Relaxed structures: R-3m PtCoO2(01-12) on C2/m Ga2O3(100)

2 cells of PtCoO2(01-12) on 2 of Ga2O3(100), with [2-1-10] along [001]; the film is strained by +3.1% and −1.3% in the plane and −0.4% along its normal. The learned potential PET-MAD placed the film on the substrate, for up to three pairs of terminations. DFT then relaxed up to 6 Å on each side of the interface, with the rest of the substrate held and the rest of the film rigid, and the same atoms of each slab alone.

The interface (10 Co, 32 Ga, 68 O and 10 Pt atoms), relaxed in r2SCAN+rVV10:
120
Lattice="0 5.807 0 -6.0793 0 0 0 0 48" pbc="T T F"
O -4.562 1.219 7.103
O -1.522 1.219 7.103
O -4.56 4.522 7.121
O -1.52 4.522 7.121
Ga -3.042 5.777 7.38
Ga -0.002 5.777 7.38
Ga -4.56 2.866 7.981
Ga -1.52 2.866 7.981
O -3.04 2.854 9.043
O 0 2.854 9.043
O -3.04 5.8 9.271
O 0 5.8 9.271
Ga -4.559 5.769 10.285
Ga -1.52 5.769 10.285
Ga -3.042 2.958 10.991
Ga -0.002 2.958 10.991
O -4.561 4.153 11.126
O -1.522 4.153 11.126
O -4.561 1.573 11.196
O -1.521 1.573 11.196
O -3.04 2.749 13.015
O 0 2.749 13.015
O -3.04 0.141 13.103
O 0 0.141 13.103
Ga -4.559 1.353 13.183
Ga -1.52 1.353 13.183
Ga -3.04 4.341 13.99
Ga 0 4.341 13.99
O -4.559 4.299 15.029
O -1.52 4.299 15.029
O -4.559 1.485 15.113
O -1.52 1.485 15.113
Ga -3.04 1.442 16.152
Ga 0 1.442 16.152
Ga -4.559 4.431 16.959
Ga -1.52 4.431 16.959
O -3.04 5.643 17.039
O 0 5.643 17.039
O -3.04 3.035 17.127
O 0 3.035 17.127
O -4.559 1.599 19.044
O -1.52 1.599 19.044
O -4.559 4.206 18.956
O -1.52 4.206 18.956
Ga -3.04 2.811 19.124
Ga 0 2.811 19.124
Ga -4.559 5.799 19.932
Ga -1.52 5.799 19.932
O -3.04 5.756 20.971
O 0 5.756 20.971
O -3.04 2.943 21.054
O 0 2.943 21.054
Ga -4.559 2.9 22.093
Ga -1.52 2.9 22.093
Ga -3.04 0.081 22.901
Ga 0 0.081 22.901
O -4.559 1.293 22.981
O -1.52 1.293 22.981
O -4.559 4.492 23.069
O -1.52 4.492 23.069
O -3.042 3.062 24.902
O -3.04 5.659 24.867
O -0.001 5.67 24.921
O -0.005 3.07 25.032
Ga -4.552 4.268 25.065
Ga -1.535 4.269 25.064
Ga -3.048 1.464 25.771
Ga -6.076 1.454 25.906
O -4.503 1.433 26.868
O -1.581 1.431 26.857
O -4.498 4.376 26.992
O -1.603 4.375 27
Ga -0.011 4.358 27.932
Ga -3.052 4.363 28.133
O -6.078 0.178 28.736
Ga -1.474 1.451 28.749
O 0 2.722 28.714
Ga -4.611 1.452 28.785
O -3.098 0.145 29.145
O -3.099 2.767 29.135
O -1.489 4.361 30.605
O -1.457 1.458 30.681
Co -2.59 2.924 31.087
Co -2.59 5.798 31.088
Pt -5.706 4.36 31.244
Pt -5.631 1.459 31.267
O -3.737 4.361 31.627
O -3.703 1.458 31.656
O -2.118 2.92 32.931
O -2.117 5.803 32.933
Co -3.226 1.458 33.46
Pt -0.206 2.917 33.518
Co -3.237 4.361 33.452
Pt -0.206 5.806 33.519
O -4.355 0.007 34.001
O -4.355 2.909 34.001
O -2.731 1.458 35.293
O -2.732 4.362 35.288
Co -3.851 0.006 35.811
Pt -0.812 1.458 35.811
Co -3.851 2.91 35.811
Pt -0.812 4.362 35.811
O -4.964 1.458 36.324
O -4.964 4.361 36.324
O -3.334 0.006 37.616
O -3.334 2.909 37.616
Pt -1.406 0.005 38.102
Co -4.443 1.456 38.146
Pt -1.406 2.908 38.102
Co -4.443 4.36 38.146
O -5.558 0.005 38.638
O -5.558 2.909 38.638
O -3.947 1.456 39.982
O -3.947 4.359 39.982
Co -5.141 0.002 40.437
Pt -1.982 1.458 40.383
Co -5.141 2.905 40.437
Pt -1.982 4.361 40.383
O -0.112 1.454 40.941
O -0.112 4.357 40.941

The strained slab of R-3m PtCoO2(01-12) alone (10 Co, 20 O and 10 Pt atoms), relaxed in r2SCAN+rVV10:
40
Lattice="0 5.807 0 -6.0793 0 0 0 0 24" pbc="T T F"
O -1.493 1.457 6.837
O -1.493 4.361 6.837
Co -2.538 0.006 7.351
Pt -5.699 1.458 7.401
Co -2.538 2.909 7.351
Pt -5.699 4.361 7.401
O -3.732 1.457 7.821
O -3.732 4.361 7.821
O -2.135 0.006 9.162
O -2.135 2.909 9.162
Co -3.258 1.457 9.649
Co -3.258 4.361 9.649
Pt -0.222 0.006 9.694
Pt -0.222 2.909 9.694
O -4.378 0.005 10.185
O -4.378 2.909 10.185
O -2.752 1.457 11.483
O -2.752 4.361 11.483
Co -3.87 0.005 12.001
Pt -0.831 1.457 12
Co -3.87 2.909 12.001
Pt -0.831 4.361 12
O -4.983 1.457 12.513
O -4.983 4.36 12.513
O -3.353 0.005 13.805
O -3.353 2.908 13.805
Pt -1.425 0.004 14.291
Co -4.461 1.456 14.335
Pt -1.425 2.907 14.291
Co -4.461 4.359 14.335
O -5.576 0.004 14.827
O -5.576 2.908 14.827
O -3.965 1.455 16.171
O -3.965 4.359 16.171
Co -5.16 0.001 16.626
Pt -2 1.457 16.572
Co -5.16 2.905 16.626
Pt -2 4.36 16.572
O -0.131 1.453 17.13
O -0.131 4.356 17.13
